Relaxed crystal structures

Mg2ZnS3 (Imm2), relaxed in r2SCAN:
{"group": "Imm2", "cell": {"a": 3.93, "b": 11.814, "c": 5.573}, "sites": [["Mg", "4d", 0, 0.335, 0], ["Zn", "2a", 0, 0, -0.0012], ["S", "2b", 0, 0.5, 0.735], ["S", "4d", 0, 0.1625, 0.7578]]}

Na2GeS3 (P21/c), relaxed in r2SCAN:
{"group": "P2_1/c", "cell": {"a": 7.002, "b": 15.316, "c": 5.813, "beta": 115.95}, "sites": [["Na", "4e", 0.4497, 0.8329, 0.964], ["Na", "4e", 0.78, 0.9687, 0.6143], ["Ge", "4e", 0.0497, 0.8294, 0.1947], ["S", "4e", 0.9813, 0.8079, 0.7786], ["S", "4e", 0.3856, 0.8566, 0.4325], ["S", "4e", 0.8253, 0.9333, 0.1525]]}

Na2GeS3 (Aea2), relaxed in r2SCAN:
{"group": "Aea2", "cell": {"a": 15.352, "b": 12.595, "c": 5.806}, "sites": [["Na", "8b", 0.8337, 0.9747, 0.727], ["Na", "8b", 0.9687, 0.6402, 0.737], ["Ge", "8b", 0.8292, 0.7745, 0.1702], ["S", "8b", 0.8076, 0.7398, 0.7899], ["S", "8b", 0.8562, 0.9427, 0.2277], ["S", "8b", 0.9333, 0.6627, 0.2449]]}
